Relaxed structures: P42/nmc ZrO2(100) on F-43m GaN(110)

3 cells of ZrO2(100) on 4 of GaN(110), with [011] along [1-10]; the film is strained by +2.1% and −0.2% in the plane and −0.8% along its normal. The learned potential PET-MAD placed the film on the substrate, for up to three pairs of terminations. DFT then relaxed up to 6 Å on each side of the interface, with the rest of the substrate held and the rest of the film rigid, and the same atoms of each slab alone.

The strained slab of P42/nmc ZrO2(100) alone (66 O and 33 Zr atoms), relaxed in r2SCAN+rVV10:
99
Lattice="6.359 0 0 0 8.993 0 0 0 32" pbc="T T F"
O 3.705 0.582 7.022
O 5.825 3.58 7.022
O 1.585 6.578 7.022
O 1.459 2.172 7.064
O 3.579 5.169 7.064
O 5.699 8.167 7.064
Zr 5.682 1.433 7.332
Zr 1.442 4.431 7.332
Zr 3.562 7.428 7.332
Zr 2.544 1.403 8.594
Zr 4.664 4.401 8.594
Zr 0.425 7.399 8.594
O 0.383 0.684 8.855
O 4.584 2.208 8.853
O 2.503 3.682 8.855
O 0.345 5.206 8.853
O 4.622 6.679 8.855
O 2.465 8.204 8.853
O 2.032 1.77 10.617
O 4.151 4.768 10.617
O 6.271 7.765 10.617
O 4.167 0.252 10.771
Zr 5.975 1.219 10.755
O 6.287 3.25 10.771
Zr 1.736 4.217 10.755
O 2.047 6.247 10.771
Zr 3.855 7.215 10.755
O 0.516 0.591 12.433
Zr 2.867 1.171 12.433
O 4.744 2.094 12.434
O 2.636 3.589 12.433
Zr 4.987 4.169 12.433
O 0.505 5.091 12.434
O 4.756 6.587 12.433
Zr 0.747 7.166 12.433
O 2.624 8.089 12.434
O 4.149 0.261 14.217
Zr 6.027 1.181 14.217
O 2.02 1.766 14.217
O 6.268 3.258 14.217
Zr 1.787 4.179 14.217
O 4.139 4.764 14.217
O 2.029 6.256 14.217
Zr 3.907 7.177 14.217
O 6.259 7.761 14.217
O 0.516 0.591 15.999
Zr 2.867 1.171 15.999
O 4.744 2.094 16
O 2.636 3.589 15.999
Zr 4.987 4.169 15.999
O 0.505 5.091 16
O 4.756 6.587 15.999
Zr 0.747 7.166 15.999
O 2.624 8.089 16
O 4.149 0.261 17.783
Zr 6.027 1.181 17.782
O 2.02 1.766 17.783
O 6.268 3.258 17.783
Zr 1.787 4.179 17.782
O 4.139 4.764 17.783
O 2.029 6.256 17.783
Zr 3.907 7.177 17.782
O 6.259 7.761 17.783
O 0.516 0.591 19.565
Zr 2.867 1.171 19.565
O 4.744 2.094 19.566
O 2.636 3.589 19.565
Zr 4.987 4.169 19.565
O 0.505 5.091 19.566
O 4.756 6.587 19.565
Zr 0.747 7.166 19.565
O 2.624 8.089 19.566
O 4.173 0.246 21.225
Zr 5.976 1.215 21.237
O 6.293 3.243 21.225
Zr 1.736 4.213 21.237
O 2.053 6.241 21.225
Zr 3.856 7.211 21.237
O 2.042 1.768 21.384
O 4.161 4.766 21.384
O 6.281 7.763 21.384
O 0.364 0.701 23.142
O 2.483 3.698 23.142
O 4.603 6.696 23.142
O 4.565 2.222 23.165
O 0.326 5.22 23.165
O 2.445 8.217 23.165
Zr 2.536 1.409 23.417
Zr 4.656 4.406 23.417
Zr 0.417 7.404 23.417
Zr 5.672 1.438 24.676
Zr 1.433 4.436 24.676
Zr 3.553 7.433 24.676
O 3.708 0.579 24.995
O 1.461 2.173 24.952
O 5.828 3.577 24.995
O 3.581 5.171 24.952
O 1.589 6.575 24.995
O 5.7 8.168 24.952
